Relaxed point defects in Y2Dy3Pd2Pb (I-42m)

Each is one defect in a periodic cell, named by the atoms that it adds and removes. Nearby atoms may have rearranged, and its site needn't be the most stable one. Unless it was free, the lattice is the bulk crystal's, which may come from another functional.

One interstitial H atom (Dy6HPb2Pd4Y4), relaxed in r2SCAN with the lattice free:
17
Lattice="-7.7984 0 0 0 -7.7984 0 3.8992 3.8992 6.8262" pbc="T T T"
Pb 0.001 -3.908 0.006
Pb -3.898 -0.008 0.006
H 0.001 -0.008 0.006
Y -6.569 -6.579 1.474
Dy -2.695 -5.111 1.528
Dy -5.101 -2.705 1.528
Y -1.227 -1.237 1.474
Pd -4.959 -4.969 3.428
Dy 0.001 -3.908 3.419
Pd -2.837 -2.847 3.428
Pd 1.062 -1.069 3.41
Dy -3.898 -0.008 3.419
Pd -1.06 1.053 3.41
Dy -1.202 -1.211 5.31
Dy 1.204 1.195 5.31
Y 2.672 -2.68 5.364
Y -2.67 2.663 5.364
